Relaxed structures from a DFT study of Cu on Hf's site in HfZrO4 (P21)

They can include metastable forms and reference structures, such as a clean host or a free molecule. Learned potentials proposed many of the starting structures, and made any amorphous part.

A periodic cell (CuHf15O64Zr16, charge -3), relaxed in r2SCAN:
96
Lattice="-0.0046 0 10.5321 10.0993 0 5.2652 -0.0023 10.1551 5.266" pbc="T T T"
O 2.229 0.81 1.969
Zr 1.187 2.514 2.4
Zr 3.845 0.038 2.764
O 2.9 3.257 3.341
O 0.237 1.292 3.889
O 5.235 1.289 3.851
O 0.215 6.364 3.886
O 0.199 3.835 4.065
O 2.892 0.731 4.605
O 7.872 0.747 4.572
O 2.901 5.742 4.58
Hf 3.872 2.551 5.084
Hf 1.18 0.032 5.417
Hf 6.212 0.008 5.439
Hf 1.192 5.086 5.449
O 2.191 3.255 5.945
O 7.26 3.273 5.955
O 2.203 8.017 5.981
O 4.845 1.295 6.473
O 4.867 6.344 6.466
O 9.736 1.397 6.618
O 4.877 3.818 6.673
O 2.134 0.696 7.194
O 7.159 0.662 7.205
O 2.114 5.675 7.25
O 7.21 5.783 7.2
Zr 6.252 2.548 7.722
Zr 6.231 7.645 7.733
Zr 1.168 7.653 7.686
Zr 1.178 2.554 7.752
Zr 8.973 0.038 8.005
Zr 3.855 0.042 8.106
Zr 3.867 5.089 8.074
Zr 8.937 5.11 8.079
O 2.912 3.263 8.592
O 7.955 3.262 8.597
O 2.887 8.35 8.607
O 7.924 8.323 8.614
O 0.032 1.408 9.003
O 5.316 1.293 9.129
O 0.179 6.39 9.146
O 5.242 6.365 9.129
O 5.251 3.829 9.337
O 0.218 3.867 9.341
O 0.197 8.926 9.308
O 5.252 8.899 9.317
O 7.934 0.746 9.822
O 2.95 0.82 9.764
O 2.862 5.847 9.841
O 7.917 5.823 9.836
Hf 3.857 2.52 10.35
Hf 8.954 2.552 10.352
Hf 3.874 7.651 10.355
Hf 8.988 7.688 10.368
Hf 6.245 0.028 10.683
Hf 1.167 5.138 10.716
Hf 6.24 5.091 10.702
O 7.269 3.286 11.219
O 2.234 3.364 11.228
O 7.232 8.346 11.211
O 2.182 8.359 11.223
O 4.899 1.294 11.715
O 9.918 1.29 11.694
O 9.893 6.33 11.731
O 4.854 6.361 11.716
O 9.913 3.811 11.941
O 4.851 8.896 11.913
O 4.906 3.827 11.959
O 9.829 8.824 11.964
O 7.222 0.719 12.447
O 2.15 5.819 12.474
O 7.208 5.794 12.461
Zr 6.251 2.558 13.004
Zr 1.16 7.694 13.017
Zr 6.232 7.651 12.98
Zr 8.948 0.024 13.343
Zr 3.855 5.08 13.32
Zr 8.925 5.104 13.341
O 7.922 3.307 13.881
O 2.934 8.282 13.852
O 7.919 8.316 13.888
O 5.25 6.349 14.383
O 0.178 8.898 14.515
O 5.249 3.818 14.608
O 5.26 8.913 14.583
O 7.911 5.832 15.117
Hf 8.975 2.513 15.635
Hf 3.891 7.594 15.609
Hf 8.928 7.663 15.607
Cu 1.525 9.878 15.804
Hf 6.24 5.069 15.967
O 7.241 8.362 16.5
O 9.892 6.411 17.022
O 9.895 8.929 17.15
O 9.942 3.888 17.179
O 4.85 8.898 17.177

A periodic cell (CuHf31O128Zr32, charge -3), relaxed in r2SCAN:
192
Lattice="10.1016 -10.1551 -0.0009 -10.1016 -10.1551 0.0009 -10.097 0 -10.5312" pbc="T T T"
Hf -13.952 -15.259 -10.363
Hf -8.924 -15.201 -10.36
Hf -3.864 -10.17 -10.357
Hf -13.98 -10.139 -10.376
Hf -8.921 -10.14 -10.368
Hf -13.959 -5.06 -10.365
Hf -8.908 -5.06 -10.346
Cu -18.179 -10.53 -10.234
O -7.907 -6.92 -9.855
O -7.949 -2.255 -9.854
O -7.86 -16.95 -9.819
O -2.859 -11.974 -9.846
O -12.949 -11.945 -9.834
O -7.902 -11.941 -9.841
O -12.939 -6.87 -9.842
O -2.834 -6.889 -9.83
O -15.328 -8.867 -9.354
O -5.242 -13.956 -9.349
O -10.291 -13.92 -9.331
O -10.291 -8.876 -9.341
O -5.253 -8.886 -9.34
O -10.325 -3.844 -9.327
O -5.231 -3.829 -9.332
O -0.376 -8.758 -9.15
O -5.205 -16.483 -9.113
O -10.251 -16.432 -9.144
O -0.263 -11.503 -9.076
O -15.343 -11.431 -9.144
O -10.283 -11.401 -9.142
O -5.246 -11.426 -9.13
O -10.282 -6.358 -9.135
O -5.22 -6.361 -9.127
O -12.982 -14.524 -8.608
O -7.93 -14.477 -8.607
O -2.901 -14.539 -8.596
O -7.944 -9.457 -8.608
O -2.949 -9.506 -8.576
O -12.991 -9.442 -8.62
O -7.879 -19.496 -8.54
O -7.995 -4.522 -8.537
Zr -8.931 -17.795 -8.116
Zr -13.973 -12.683 -8.072
Zr -8.915 -12.662 -8.07
Zr -3.852 -12.678 -8.075
Zr -13.969 -7.598 -8.072
Zr -8.905 -7.596 -8.075
Zr -3.838 -7.629 -8.074
Zr -8.954 -2.536 -8.085
Zr -1.125 -10.131 -7.779
Zr -11.266 -15.22 -7.735
Zr -6.241 -15.228 -7.735
Zr -16.348 -10.13 -7.746
Zr -11.286 -10.134 -7.748
Zr -6.22 -10.136 -7.736
Zr -11.279 -5.068 -7.744
Zr -6.23 -5.087 -7.735
O -7.213 -17.033 -7.164
O -12.257 -11.981 -7.199
O -7.207 -11.969 -7.188
O -2.182 -12.005 -7.165
O -12.249 -6.916 -7.201
O -7.181 -6.941 -7.199
O -2.156 -6.89 -7.188
O -7.216 -1.818 -7.208
O -4.874 -13.953 -6.674
O -9.913 -13.945 -6.666
O -14.961 -8.871 -6.676
O -9.918 -8.877 -6.703
O -4.866 -8.874 -6.663
O -9.926 -3.805 -6.662
O -4.867 -3.801 -6.678
O 0.231 -8.877 -6.61
O -9.914 -16.482 -6.459
O -4.842 -16.491 -6.461
O -14.944 -11.421 -6.468
O -9.904 -11.41 -6.497
O -4.855 -11.409 -6.47
O 0.19 -11.408 -6.458
O -9.898 -6.34 -6.467
O -4.848 -6.339 -6.462
O -7.253 -14.478 -5.956
O -2.197 -14.5 -5.965
O -12.301 -9.413 -5.978
O -7.242 -9.407 -5.976
O -2.194 -9.392 -5.975
O -7.245 -4.332 -5.962
O -2.198 -4.322 -5.966
O 2.884 -9.426 -5.925
Hf -6.226 -2.524 -5.456
Hf -6.226 -17.765 -5.446
Hf -11.269 -12.676 -5.443
Hf -6.224 -12.675 -5.433
Hf -1.175 -12.682 -5.449
Hf -11.263 -7.612 -5.44
Hf -6.217 -7.609 -5.43
Hf -1.161 -7.612 -5.443
Hf -8.928 -15.22 -5.085
Hf -3.872 -15.225 -5.096
Hf -13.976 -10.144 -5.093
Hf -8.923 -10.147 -5.118
Hf -3.867 -10.141 -5.105
Hf 1.175 -10.137 -5.101
Hf -8.925 -5.073 -5.093
Hf -3.871 -5.065 -5.1
O -2.835 -17.024 -4.572
O -7.909 -11.951 -4.577
O 2.203 -11.952 -4.575
O -2.84 -11.937 -4.56
O -7.891 -6.861 -4.583
O -2.841 -6.864 -4.571
O 2.203 -6.871 -4.564
O -2.853 -1.798 -4.575
O -5.245 -13.953 -4.072
O -0.195 -13.952 -4.07
O -10.272 -8.877 -4.131
O -5.242 -8.871 -4.06
O 4.859 -8.875 -4.069
O -5.245 -3.791 -4.081
O -0.201 -3.785 -4.053
O -0.199 -8.868 -4.048
O -5.215 -16.5 -3.865
O -0.173 -16.497 -3.853
O -10.304 -11.404 -3.926
O -5.224 -11.412 -3.883
O -0.178 -11.41 -3.863
O 4.87 -11.411 -3.867
O -5.223 -6.328 -3.865
O -0.18 -6.33 -3.857
O -2.884 -19.595 -3.356
O -2.885 -14.508 -3.351
O 2.159 -14.505 -3.352
O -7.947 -9.458 -3.374
O -2.881 -9.435 -3.353
O -7.956 -14.547 -3.328
O 2.147 -9.448 -3.334
O -2.894 -4.371 -3.341
Zr -3.843 -17.766 -2.791
Zr -3.875 -12.667 -2.809
Zr 1.183 -12.674 -2.808
Zr -8.944 -12.635 -2.776
Zr -8.915 -7.625 -2.776
Zr -3.861 -7.592 -2.802
Zr 1.182 -7.595 -2.798
Zr -3.858 -2.518 -2.796
Zr -6.239 -15.233 -2.48
Zr -1.181 -15.225 -2.457
Zr -11.24 -10.153 -2.45
Zr -1.18 -10.133 -2.47
Zr 3.869 -10.135 -2.477
Zr -6.23 -5.044 -2.474
Zr -6.252 -10.128 -2.429
Zr -1.176 -5.045 -2.444
O -7.159 -12.054 -1.966
O -2.188 -17.004 -1.907
O -2.157 -11.974 -1.93
O 2.89 -11.977 -1.933
O -2.143 -6.907 -1.928
O 2.914 -6.947 -1.949
O -7.207 -6.836 -1.944
O -2.196 -1.824 -1.902
O -10.082 -8.752 -1.545
O -4.85 -13.967 -1.414
O 0.175 -13.933 -1.408
O -4.801 -8.871 -1.411
O 0.189 -8.872 -1.403
O 5.23 -8.881 -1.412
O -4.863 -3.788 -1.409
O 0.213 -3.811 -1.379
O -9.927 -11.441 -1.321
O -4.852 -16.503 -1.199
O 0.212 -16.458 -1.19
O -4.837 -11.408 -1.218
O 0.198 -11.404 -1.205
O 5.229 -11.411 -1.204
O -4.846 -6.322 -1.206
O 0.209 -6.336 -1.195
O -7.216 -9.255 -0.828
O -2.199 -14.467 -0.694
O 2.848 -14.457 -0.713
O -2.182 -9.418 -0.696
O 2.856 -9.422 -0.702
O 7.874 -9.414 -0.691
O 2.912 -4.455 -0.693
O -2.188 -4.334 -0.7
Hf -1.118 -17.822 -0.161
Hf -6.205 -12.744 -0.201
Hf -1.176 -12.672 -0.177
Hf 3.878 -12.682 -0.172
Hf -6.245 -7.599 -0.193
Hf -1.163 -7.604 -0.171
Hf 3.885 -7.615 -0.18
Hf -1.09 -2.461 -0.164

A periodic cell (CuHf31O128Zr32, charge -1, atomic moments summing to 1.9 μB), relaxed in r2SCAN:
192
Lattice="10.1016 -10.1551 -0.0009 -10.1016 -10.1551 0.0009 -10.097 0 -10.5312" pbc="T T T"
Hf -13.955 -15.25 -10.363
Hf -8.931 -15.208 -10.359
Hf -13.98 -10.145 -10.365
Hf -8.924 -10.138 -10.364
Hf -3.874 -10.15 -10.357
Hf -13.973 -5.076 -10.371
Hf -8.92 -5.054 -10.355
Cu -18.868 -10.391 -10.246
O -7.899 -17.005 -9.83
O -12.943 -11.939 -9.828
O -7.894 -11.941 -9.836
O -2.827 -11.941 -9.832
O -12.947 -6.871 -9.833
O -7.901 -6.871 -9.84
O -2.841 -6.881 -9.831
O -7.886 -1.937 -9.826
O -5.24 -13.96 -9.343
O -10.294 -13.933 -9.329
O -15.343 -8.882 -9.328
O -10.296 -8.866 -9.342
O -5.254 -8.878 -9.337
O -10.302 -3.786 -9.319
O -5.224 -3.813 -9.337
O -0.299 -8.82 -9.242
O -10.267 -16.463 -9.134
O -5.233 -16.503 -9.127
O -15.333 -11.424 -9.138
O -10.276 -11.403 -9.132
O -5.231 -11.426 -9.128
O -0.135 -11.401 -9.14
O -10.28 -6.329 -9.132
O -5.227 -6.345 -9.124
O -7.961 -19.646 -8.629
O -12.984 -14.522 -8.606
O -7.937 -14.501 -8.608
O -2.9 -14.531 -8.608
O -2.927 -9.467 -8.588
O -12.993 -9.44 -8.616
O -7.941 -9.44 -8.612
O -7.944 -4.379 -8.597
Zr -8.944 -17.797 -8.111
Zr -13.961 -12.683 -8.065
Zr -8.914 -12.67 -8.065
Zr -3.853 -12.682 -8.069
Zr -13.974 -7.601 -8.066
Zr -8.913 -7.594 -8.07
Zr -3.856 -7.609 -8.069
Zr -8.92 -2.523 -8.042
Zr -1.158 -10.111 -7.759
Zr -11.273 -15.219 -7.73
Zr -6.24 -15.232 -7.74
Zr -16.34 -10.147 -7.744
Zr -11.287 -10.136 -7.74
Zr -6.227 -10.138 -7.736
Zr -11.286 -5.056 -7.738
Zr -6.224 -5.066 -7.732
O -7.214 -17.08 -7.202
O -12.254 -11.982 -7.189
O -7.207 -11.974 -7.187
O -2.134 -11.994 -7.209
O -12.258 -6.9 -7.198
O -7.201 -6.904 -7.196
O -2.157 -6.897 -7.185
O -7.197 -1.835 -7.188
O -4.873 -13.956 -6.679
O -9.915 -13.948 -6.665
O -14.972 -8.879 -6.674
O -9.923 -8.873 -6.695
O -4.873 -8.873 -6.668
O -9.917 -3.801 -6.662
O -4.863 -3.8 -6.669
O 0.199 -8.876 -6.639
O -9.908 -16.49 -6.466
O -4.857 -16.493 -6.465
O -14.949 -11.415 -6.467
O -9.905 -11.411 -6.471
O -4.848 -11.413 -6.468
O 0.201 -11.41 -6.467
O -9.904 -6.333 -6.47
O -4.854 -6.336 -6.46
O -7.252 -14.489 -5.965
O -2.203 -14.482 -5.97
O -12.308 -9.404 -5.979
O -7.252 -9.402 -5.974
O -2.201 -9.398 -5.971
O 2.85 -9.416 -5.981
O -7.247 -4.329 -5.963
O -2.196 -4.326 -5.96
Hf -6.231 -17.764 -5.45
Hf -11.268 -12.68 -5.43
Hf -6.22 -12.684 -5.437
Hf -1.174 -12.68 -5.443
Hf -11.276 -7.603 -5.444
Hf -6.224 -7.608 -5.431
Hf -1.173 -7.604 -5.435
Hf -6.215 -2.531 -5.434
Hf -8.929 -15.221 -5.093
Hf -3.879 -15.224 -5.099
Hf -13.977 -10.141 -5.093
Hf -8.927 -10.143 -5.108
Hf -3.882 -10.137 -5.098
Hf 1.17 -10.138 -5.096
Hf -8.925 -5.07 -5.093
Hf -3.871 -5.072 -5.092
O -2.851 -17.022 -4.575
O -7.895 -11.944 -4.565
O -2.845 -11.936 -4.575
O 2.209 -11.943 -4.569
O -7.898 -6.86 -4.579
O -2.852 -6.871 -4.559
O 2.2 -6.868 -4.569
O -2.844 -1.79 -4.563
O -5.245 -13.951 -4.073
O -0.191 -13.944 -4.069
O -10.289 -8.873 -4.119
O -5.252 -8.872 -4.064
O -0.201 -8.868 -4.057
O 4.849 -8.877 -4.077
O -5.239 -3.798 -4.064
O -0.193 -3.786 -4.056
O -5.229 -16.495 -3.864
O -0.191 -16.485 -3.867
O -10.28 -11.405 -3.866
O -5.233 -11.411 -3.865
O -0.178 -11.407 -3.866
O 4.879 -11.417 -3.86
O -5.23 -6.335 -3.856
O -0.185 -6.327 -3.859
O -2.888 -19.586 -3.351
O -2.89 -14.509 -3.354
O -7.95 -14.521 -3.336
O 2.159 -14.519 -3.34
O -7.96 -9.447 -3.349
O -2.899 -9.439 -3.342
O 2.157 -9.438 -3.348
O -2.889 -4.36 -3.341
Zr -3.858 -17.756 -2.795
Zr -3.866 -12.672 -2.811
Zr 1.186 -12.674 -2.803
Zr -8.915 -12.648 -2.784
Zr -8.941 -7.602 -2.795
Zr -3.881 -7.606 -2.788
Zr 1.18 -7.592 -2.802
Zr -3.848 -2.521 -2.79
Zr -6.238 -15.221 -2.475
Zr -1.186 -15.21 -2.461
Zr -11.261 -10.118 -2.459
Zr -1.185 -10.131 -2.47
Zr 3.87 -10.139 -2.475
Zr -6.236 -5.075 -2.458
Zr -1.18 -5.042 -2.451
Zr -6.281 -10.156 -2.441
O -2.187 -17.011 -1.915
O -7.169 -12.031 -1.934
O -2.152 -11.974 -1.931
O 2.896 -11.978 -1.925
O -7.215 -6.922 -1.924
O -2.164 -6.891 -1.923
O 2.894 -6.913 -1.932
O -2.123 -1.83 -1.918
O -10.056 -8.761 -1.522
O -4.856 -13.965 -1.414
O 0.18 -13.931 -1.403
O -4.898 -8.894 -1.402
O 0.177 -8.863 -1.406
O 5.223 -8.878 -1.412
O -4.866 -3.806 -1.41
O 0.195 -3.773 -1.388
O -4.863 -16.496 -1.197
O 0.199 -16.453 -1.198
O -9.847 -11.352 -1.187
O -4.829 -11.426 -1.206
O 0.197 -11.398 -1.204
O 5.254 -11.42 -1.2
O -4.872 -6.355 -1.188
O 0.198 -6.32 -1.199
O -2.201 -14.465 -0.697
O 2.847 -14.48 -0.703
O -7.277 -9.477 -0.678
O -2.211 -9.396 -0.707
O 2.845 -9.408 -0.708
O 7.87 -9.405 -0.701
O 2.871 -4.366 -0.695
O -2.195 -4.319 -0.694
Hf -1.141 -17.794 -0.174
Hf -6.179 -12.713 -0.19
Hf -1.172 -12.673 -0.174
Hf 3.88 -12.69 -0.172
Hf -6.276 -7.655 -0.164
Hf -1.174 -7.596 -0.175
Hf 3.877 -7.608 -0.174
Hf -1.124 -2.477 -0.167

A periodic cell (CuHf31O128Zr32, charge +1, atomic moments summing to 1.9 μB), relaxed in r2SCAN:
192
Lattice="10.1016 -10.1551 -0.0009 -10.1016 -10.1551 0.0009 -10.097 0 -10.5312" pbc="T T T"
Hf -13.966 -15.253 -10.371
Hf -8.935 -15.187 -10.357
Hf -13.985 -10.156 -10.362
Hf -3.887 -10.152 -10.363
Hf -8.925 -10.144 -10.363
O -17.61 -9.348 -10.411
Hf -13.963 -5.052 -10.358
Hf -8.925 -5.07 -10.36
Cu -19.183 -10.493 -10.158
O -7.879 -16.914 -9.765
O -2.867 -11.961 -9.832
O -12.95 -11.934 -9.835
O -7.903 -11.943 -9.833
O -12.943 -6.862 -9.822
O -7.899 -6.875 -9.84
O -2.841 -6.883 -9.834
O -7.953 -1.942 -9.819
O -5.248 -13.953 -9.337
O -10.31 -13.94 -9.318
O -15.304 -8.855 -9.301
O -10.302 -8.878 -9.349
O -5.252 -8.879 -9.341
O -0.184 -8.894 -9.297
O -10.302 -3.824 -9.317
O -5.235 -3.815 -9.339
O -10.296 -16.478 -9.128
O -5.219 -16.481 -9.124
O -0.225 -11.486 -9.082
O -15.339 -11.431 -9.149
O -10.281 -11.409 -9.123
O -5.243 -11.418 -9.123
O -10.28 -6.347 -9.132
O -5.227 -6.347 -9.127
O -17.856 -9.397 -8.946
O -12.996 -14.53 -8.609
O -7.95 -14.474 -8.597
O -2.891 -14.522 -8.608
O -12.989 -9.456 -8.606
O -2.903 -9.453 -8.601
O -7.94 -9.445 -8.608
O -7.939 -4.403 -8.594
Zr -8.973 -17.699 -8.093
Zr -13.942 -12.708 -8.075
Zr -8.92 -12.662 -8.056
Zr -3.867 -12.68 -8.063
Zr -13.934 -7.595 -8.057
Zr -8.915 -7.602 -8.069
Zr -3.858 -7.606 -8.077
Zr -8.899 -2.58 -8.018
Zr -11.29 -15.2 -7.719
Zr -6.256 -15.216 -7.739
Zr -16.193 -10.176 -7.684
Zr -11.276 -10.139 -7.728
Zr -6.231 -10.138 -7.733
Zr -1.182 -10.123 -7.737
Zr -11.281 -5.073 -7.734
Zr -6.216 -5.08 -7.73
O -7.219 -17.067 -7.199
O -12.241 -12.003 -7.19
O -7.215 -11.97 -7.172
O -2.157 -11.974 -7.187
O -12.238 -6.913 -7.186
O -7.199 -6.916 -7.185
O -2.153 -6.9 -7.181
O -7.191 -1.8 -7.197
O -4.879 -13.966 -6.682
O -9.919 -13.946 -6.654
O -9.909 -8.88 -6.688
O -4.861 -8.883 -6.681
O 0.224 -8.879 -6.694
O -9.925 -3.82 -6.654
O -4.864 -3.801 -6.667
O -14.922 -8.88 -6.64
O -9.899 -16.484 -6.479
O -4.863 -16.501 -6.473
O -14.927 -11.415 -6.474
O -4.85 -11.424 -6.468
O 0.202 -11.421 -6.466
O -9.892 -6.343 -6.461
O -4.851 -6.339 -6.454
O -9.897 -11.407 -6.432
O 2.821 -9.404 -6.11
O -7.256 -14.486 -5.967
O -2.207 -14.485 -5.972
O -12.284 -9.418 -5.961
O -2.176 -9.397 -5.964
O -7.262 -4.314 -5.972
O -2.202 -4.335 -5.955
O -7.243 -9.409 -5.933
Hf -6.228 -17.76 -5.45
Hf -6.22 -12.706 -5.452
Hf -11.267 -12.685 -5.419
Hf -1.168 -12.694 -5.44
Hf -11.256 -7.615 -5.431
Hf -6.222 -7.611 -5.433
Hf -1.173 -7.595 -5.434
Hf -6.217 -2.548 -5.43
Hf -8.929 -15.215 -5.087
Hf -3.875 -15.239 -5.104
Hf -8.915 -10.151 -5.079
Hf -3.848 -10.152 -5.131
Hf -13.949 -10.14 -5.066
Hf 1.174 -10.149 -5.112
Hf -8.926 -5.081 -5.083
Hf -3.873 -5.085 -5.08
O -2.847 -17.035 -4.575
O -2.829 -11.946 -4.566
O 2.216 -11.94 -4.576
O 2.204 -6.861 -4.574
O -2.836 -1.786 -4.553
O -7.85 -11.917 -4.515
O -7.88 -6.862 -4.547
O -2.854 -6.892 -4.544
O -5.238 -13.963 -4.076
O -0.188 -13.95 -4.061
O -10.256 -8.882 -4.108
O -5.227 -8.901 -4.098
O -0.2 -8.876 -4.083
O 4.838 -8.889 -4.083
O -5.251 -3.818 -4.064
O -0.192 -3.791 -4.054
O -5.232 -16.502 -3.871
O -0.19 -16.492 -3.857
O -5.191 -11.448 -3.893
O -0.168 -11.406 -3.869
O 4.88 -11.427 -3.869
O -0.18 -6.335 -3.872
O -10.256 -11.417 -3.827
O -5.228 -6.366 -3.833
O 2.174 -9.429 -3.394
O -2.888 -19.58 -3.342
O -7.939 -14.495 -3.344
O -2.887 -14.531 -3.35
O 2.16 -14.527 -3.332
O -2.925 -9.464 -3.328
O -2.892 -4.367 -3.341
O -7.925 -9.444 -3.219
Zr -3.863 -17.751 -2.796
Zr -8.914 -12.667 -2.761
Zr -3.825 -12.715 -2.797
Zr 1.183 -12.675 -2.801
Zr -8.936 -7.589 -2.771
Zr -3.881 -7.635 -2.774
Zr 1.184 -7.604 -2.807
Zr -3.862 -2.534 -2.791
Zr -6.181 -10.244 -2.6
Zr -6.236 -15.23 -2.481
Zr -11.275 -10.126 -2.453
Zr -1.184 -10.141 -2.481
Zr 3.869 -10.144 -2.479
Zr -6.243 -5.083 -2.456
Zr -1.182 -5.061 -2.469
Zr -1.179 -15.22 -2.45
O -2.185 -17.02 -1.906
O -2.142 -11.978 -1.928
O 2.889 -11.977 -1.927
O -7.216 -11.928 -1.872
O -2.168 -6.902 -1.93
O 2.885 -6.906 -1.935
O -2.147 -1.846 -1.916
O -7.223 -6.941 -1.838
O -10.059 -8.772 -1.529
O -4.881 -13.961 -1.414
O 0.18 -13.931 -1.394
O -5.119 -8.905 -1.38
O 0.159 -8.873 -1.42
O 5.22 -8.881 -1.417
O -4.875 -3.812 -1.407
O 0.179 -3.787 -1.396
O -4.87 -16.496 -1.202
O 0.195 -16.458 -1.179
O -4.837 -11.427 -1.226
O 0.19 -11.398 -1.201
O 5.244 -11.42 -1.203
O -4.836 -6.349 -1.179
O 0.192 -6.33 -1.205
O -9.937 -11.377 -1.139
O -2.216 -14.455 -0.703
O 2.849 -14.483 -0.699
O -2.271 -9.367 -0.734
O 2.832 -9.404 -0.724
O 7.871 -9.413 -0.694
O -2.198 -4.34 -0.703
O 2.848 -4.339 -0.713
Hf -1.148 -17.813 -0.18
Hf -6.217 -12.714 -0.179
Hf -1.169 -12.675 -0.168
Hf 3.872 -12.685 -0.169
Hf -1.176 -7.599 -0.177
Hf 3.87 -7.615 -0.179
Hf -1.192 -2.544 -0.158
Hf -6.205 -7.51 -0.075

A periodic cell (CuHf31O128Zr32, charge +3, atomic moments summing to 1.7 μB), relaxed in r2SCAN:
192
Lattice="10.1016 -10.1551 -0.0009 -10.1016 -10.1551 0.0009 -10.097 0 -10.5312" pbc="T T T"
Cu -19.929 -10.13 -10.475
Hf -13.938 -15.266 -10.362
Hf -8.912 -15.237 -10.356
Hf -13.93 -10.166 -10.362
Hf -8.919 -10.144 -10.358
Hf -3.879 -10.145 -10.362
Hf -13.967 -5.063 -10.356
Hf -8.915 -5.058 -10.372
O -17.304 -10.74 -10.122
O -7.884 -17.057 -9.787
O -12.905 -11.951 -9.843
O -7.88 -11.941 -9.832
O -2.819 -11.934 -9.824
O -12.94 -6.866 -9.816
O -2.854 -6.89 -9.823
O -7.867 -6.806 -9.806
O -5.199 -3.835 -9.364
O -10.274 -13.958 -9.33
O -5.228 -13.949 -9.334
O -15.348 -8.898 -9.341
O -10.298 -8.865 -9.328
O -5.239 -8.879 -9.334
O -0.211 -8.849 -9.273
O -10.283 -3.769 -9.306
O -15.25 -11.485 -9.155
O -0.041 -11.39 -9.178
O -10.3 -16.495 -9.137
O -5.225 -16.495 -9.124
O -10.26 -11.413 -9.12
O -5.218 -11.417 -9.133
O -5.216 -6.351 -9.114
O -10.26 -6.316 -9.127
O -7.883 -4.193 -8.694
O -12.968 -14.539 -8.614
O -7.935 -14.524 -8.612
O -2.881 -14.512 -8.618
O -12.993 -9.457 -8.606
O -2.888 -9.456 -8.596
O -7.931 -9.418 -8.613
O -7.913 -19.504 -8.173
Zr -13.906 -12.729 -8.059
Zr -8.904 -12.68 -8.063
Zr -3.861 -12.671 -8.066
Zr -13.944 -7.615 -8.052
Zr -8.919 -7.601 -8.056
Zr -8.923 -17.691 -8.006
Zr -3.865 -7.61 -8.047
Zr -8.986 -2.582 -7.925
Zr -16.236 -10.198 -7.779
Zr -6.228 -5.062 -7.758
Zr -11.271 -15.212 -7.719
Zr -6.229 -15.196 -7.719
Zr -11.264 -10.14 -7.724
Zr -6.234 -10.144 -7.741
Zr -1.202 -10.128 -7.682
Zr -11.309 -5.091 -7.733
O -7.204 -1.851 -7.338
O -12.235 -11.983 -7.185
O -7.195 -11.975 -7.184
O -2.106 -11.997 -7.214
O -12.249 -6.914 -7.182
O -7.228 -6.866 -7.167
O -2.156 -6.9 -7.174
O -7.22 -16.981 -7.139
O -4.852 -13.952 -6.671
O -9.911 -13.95 -6.666
O -14.964 -8.884 -6.673
O -9.911 -8.877 -6.653
O -4.877 -8.878 -6.67
O -4.879 -3.816 -6.693
O 0.15 -8.854 -6.622
O -9.93 -3.82 -6.649
O -9.909 -16.478 -6.458
O -4.837 -16.493 -6.472
O -14.966 -11.43 -6.473
O -4.83 -11.415 -6.479
O -9.907 -6.34 -6.452
O -4.862 -6.34 -6.461
O -9.889 -11.41 -6.444
O 0.187 -11.42 -6.447
O -7.244 -14.457 -5.965
O -2.197 -14.49 -5.967
O -12.298 -9.409 -5.961
O -2.207 -9.407 -5.961
O 2.835 -9.41 -6.009
O -7.291 -4.307 -6.009
O -2.21 -4.321 -5.97
O -7.254 -9.403 -5.948
Hf -6.227 -2.552 -5.456
Hf -6.206 -17.739 -5.44
Hf -11.261 -12.69 -5.425
Hf -6.204 -12.692 -5.449
Hf -1.182 -12.704 -5.411
Hf -11.267 -7.62 -5.419
Hf -6.22 -7.609 -5.438
Hf -1.177 -7.595 -5.418
Hf -8.911 -15.224 -5.1
Hf -3.867 -15.233 -5.098
Hf -13.984 -10.152 -5.104
Hf -8.921 -10.155 -5.082
Hf -3.882 -10.137 -5.112
Hf 1.135 -10.143 -5.076
Hf -8.917 -5.099 -5.072
Hf -3.874 -5.086 -5.094
O -2.845 -17.031 -4.561
O -2.838 -11.942 -4.585
O 2.205 -11.945 -4.613
O 2.213 -6.867 -4.555
O -2.831 -1.773 -4.562
O -7.851 -11.916 -4.529
O -7.889 -6.882 -4.518
O -2.868 -6.887 -4.547
O -5.228 -13.961 -4.068
O -0.177 -13.962 -4.065
O -5.249 -8.893 -4.081
O 4.841 -8.881 -4.083
O -5.256 -3.807 -4.09
O -0.176 -3.805 -4.071
O -10.287 -8.887 -4.036
O -0.22 -8.878 -4.041
O -5.232 -16.497 -3.869
O -0.175 -16.506 -3.852
O -5.203 -11.435 -3.892
O -0.171 -11.417 -3.862
O 4.867 -11.422 -3.876
O -0.174 -6.344 -3.868
O -10.257 -11.432 -3.843
O -5.236 -6.358 -3.84
O -7.933 -14.517 -3.352
O -2.867 -14.52 -3.354
O 2.167 -9.44 -3.38
O -2.893 -4.365 -3.351
O -2.912 -19.596 -3.346
O 2.175 -14.535 -3.341
O -7.936 -9.455 -3.252
O -2.922 -9.471 -3.325
Zr -3.873 -17.755 -2.8
Zr -8.881 -12.7 -2.799
Zr -3.798 -12.688 -2.833
Zr 1.198 -12.683 -2.801
Zr -8.905 -7.607 -2.785
Zr -3.873 -7.633 -2.782
Zr 1.189 -7.602 -2.793
Zr -3.883 -2.532 -2.817
Zr -6.202 -10.224 -2.567
Zr -6.233 -15.228 -2.485
Zr -1.161 -15.22 -2.465
Zr -11.337 -10.176 -2.515
Zr -1.174 -10.138 -2.464
Zr 3.875 -10.146 -2.472
Zr -6.231 -5.084 -2.462
Zr -1.183 -5.075 -2.492
O -2.162 -17.056 -1.913
O -7.167 -12.031 -1.899
O -2.113 -12.001 -1.937
O 2.904 -11.993 -1.936
O -2.161 -6.906 -1.927
O 2.885 -6.876 -1.91
O -2.162 -1.85 -1.934
O -7.205 -6.987 -1.848
O -4.836 -13.952 -1.412
O 0.213 -13.965 -1.404
O -9.948 -8.918 -1.363
O -5.022 -8.898 -1.391
O 0.181 -8.875 -1.396
O 5.233 -8.876 -1.409
O -4.868 -3.813 -1.417
O 0.18 -3.799 -1.411
O -4.778 -11.425 -1.253
O -4.86 -16.488 -1.203
O 0.208 -16.514 -1.202
O -9.924 -11.451 -1.179
O 0.214 -11.411 -1.201
O 5.254 -11.419 -1.203
O -4.835 -6.343 -1.181
O 0.2 -6.329 -1.202
O -2.176 -14.503 -0.701
O 2.87 -14.523 -0.691
O -2.225 -9.378 -0.722
O 2.84 -9.389 -0.716
O 7.908 -9.418 -0.695
O -2.196 -4.35 -0.705
O 2.846 -4.262 -0.717
O -7.229 -9.743 -0.487
Hf -6.05 -12.745 -0.263
Hf -1.196 -17.728 -0.177
Hf -1.136 -12.697 -0.171
Hf 3.882 -12.692 -0.173
Hf -1.164 -7.594 -0.174
Hf 3.878 -7.609 -0.164
Hf -1.219 -2.592 -0.184
Hf -6.162 -7.524 -0.095
